Relaxed surfaces of CaHf7C4N4 (R3m)

Miller indices refer to the conventional cell with roughly a = 6.5 Å, c = 15.8 Å. A slab's termination, or an adsorbate's site, needn't be the most stable one. Unless it was free, the lattice is the bulk crystal's, which may come from another functional.

A (01-12) slab (12 C, 3 Ca, 21 Hf and 12 N atoms), relaxed in LDA with the first 16 atoms held:
48
Lattice="6.4444 0 0 0 6.4463 0 0 0 26.5012" pbc="T T F"
Hf 0.015 0 12.07
Hf 3.251 0 12.068
N 1.564 1.554 12.074
C 4.882 1.571 12.075
Ca 3.18 3.223 12.111
Hf 6.429 3.223 12.081
N 1.564 4.892 12.074
C 4.882 4.875 12.075
C 0.009 0 14.297
Hf 4.859 1.607 14.339
Hf 4.859 4.84 14.339
N 3.232 0 14.353
Hf 1.604 1.604 14.371
C 0.011 3.223 14.353
N 3.233 3.223 14.434
Hf 1.604 4.842 14.371
Ca 6.399 0 7.28
Hf 3.207 0 7.638
C 1.657 1.669 7.576
N 4.777 1.674 7.599
Hf 3.244 3.223 7.6
C 1.657 4.777 7.576
N 4.777 4.772 7.599
Hf 0.039 3.223 7.66
C 3.231 3.223 9.735
C 3.227 0 9.776
Hf 1.619 1.596 9.799
Hf 4.838 1.601 9.825
N 0.009 3.223 9.755
Hf 4.838 4.845 9.825
Hf 1.619 4.85 9.799
N 0.003 0 9.855
Hf 3.198 0 16.599
Ca 6.411 0 16.634
Hf 0.038 3.223 16.592
Hf 3.227 3.223 16.603
C 1.665 1.651 16.667
N 4.79 1.668 16.699
C 1.665 4.795 16.667
N 4.79 4.779 16.699
Hf 1.621 1.607 18.811
Hf 4.836 1.61 18.793
Hf 1.621 4.839 18.811
Hf 4.836 4.837 18.793
C 3.241 0 18.885
N 0.004 3.223 18.856
C 3.244 3.223 18.934
N 6.441 0 19.006

A (01-12) slab (12 C, 3 Ca, 21 Hf and 12 N atoms), relaxed in LDA with the first 16 atoms held:
48
Lattice="6.4444 0 0 0 6.4463 0 0 0 26.5069" pbc="T T F"
C 3.232 0 12.123
Hf 1.634 1.617 12.11
Hf 4.825 1.619 12.141
N 0.008 3.223 12.124
C 3.23 3.223 12.068
Hf 1.634 4.83 12.11
Hf 4.825 4.827 12.141
N 0.009 0 12.204
Hf 0.015 0 14.398
Hf 3.251 0 14.396
N 1.564 1.554 14.402
C 4.882 1.571 14.403
Ca 3.18 3.223 14.439
Hf 6.429 3.223 14.409
N 1.564 4.892 14.402
C 4.882 4.875 14.403
C 6.427 0 7.441
N 3.225 0 7.624
N 3.232 3.223 7.59
C 6.435 3.223 7.593
Hf 1.598 1.604 7.667
Hf 4.845 1.608 7.683
Hf 1.598 4.842 7.667
Hf 4.845 4.839 7.683
C 1.652 1.652 9.813
N 4.786 1.664 9.78
C 1.652 4.794 9.813
N 4.786 4.782 9.78
Hf 3.196 0 9.884
Ca 6.406 0 9.905
Hf 0.036 3.223 9.878
Hf 3.224 3.223 9.869
C 0.007 0 16.645
N 3.232 0 16.721
Hf 1.583 1.589 16.678
Hf 4.877 1.591 16.652
C 0.014 3.223 16.699
Hf 1.583 4.857 16.678
Hf 4.877 4.855 16.652
N 3.238 3.223 16.771
Hf 3.213 0 18.816
Hf 0.035 3.223 18.836
Hf 3.247 3.223 18.844
C 1.686 1.663 18.903
N 4.772 1.674 18.882
C 1.686 4.783 18.903
N 4.772 4.772 18.882
Ca 6.41 0 19.218
